Relaxed structures: CsInSe2

In CsInSe2, a fraction x of the In atoms was replaced by Ga. Every composition used one cell of 8 atoms with 2 of these sites, and the atoms and the lattice relaxed.

CsInSe2 (C2/c), relaxed in PBEsol+D3(BJ) (GPAW):
{"group": "C2/c", "cell": {"a": 7.706, "b": 11.778, "c": 6.494, "beta": 116.58}, "sites": [["Cs", "4e", 0, 0.135, 0.25], ["In", "4e", 0, 0.4928, 0.75], ["Se", "8f", 0.2078, 0.3792, 0.1198]]}

CsInSe2 (C2/c), relaxed in r2SCAN+SOC (our DFT code):
{"group": "C2/c", "cell": {"a": 8.296, "b": 12.418, "c": 6.661, "beta": 116.27}, "sites": [["Cs", "4e", 0, 0.1377, 0.25], ["In", "4e", 0, 0.4922, 0.75], ["Se", "8f", 0.1952, 0.3889, 0.1184]]}

Cs2InGaSe4 (C2), relaxed in PBEsol+D3(BJ) (GPAW):
{"group": "C2", "cell": {"a": 7.497, "b": 11.906, "c": 6.31, "beta": 115.44}, "sites": [["Cs", "2a", 0, 0.1352, 0], ["Cs", "2b", 0, 0.8625, 0.5], ["Ga", "2a", 0, 0.5045, 0], ["In", "2b", 0, 0.4947, 0.5], ["Se", "4c", 0.1996, 0.6177, 0.3419], ["Se", "4c", 0.2019, 0.3838, 0.8772]]}

Cs2InGaSe4 (C2), relaxed in r2SCAN+SOC (our DFT code):
{"group": "C2", "cell": {"a": 7.958, "b": 12.601, "c": 6.433, "beta": 114.26}, "sites": [["Cs", "2a", 0, 0.1388, 0], ["Cs", "2b", 0, 0.8596, 0.5], ["Ga", "2a", 0, 0.5045, 0], ["In", "2b", 0, 0.4942, 0.5], ["Se", "4c", 0.1879, 0.608, 0.3345], ["Se", "4c", 0.1907, 0.3934, 0.8737]]}

CsGaSe2 (C2/c), relaxed in r2SCAN+SOC (our DFT code):
{"group": "C2/c", "cell": {"a": 7.758, "b": 12.692, "c": 6.197, "beta": 113.46}, "sites": [["Cs", "4e", 0, 0.1404, 0.75], ["Ga", "4e", 0, 0.497, 0.25], ["Se", "8f", 0.1836, 0.3958, 0.5968]]}
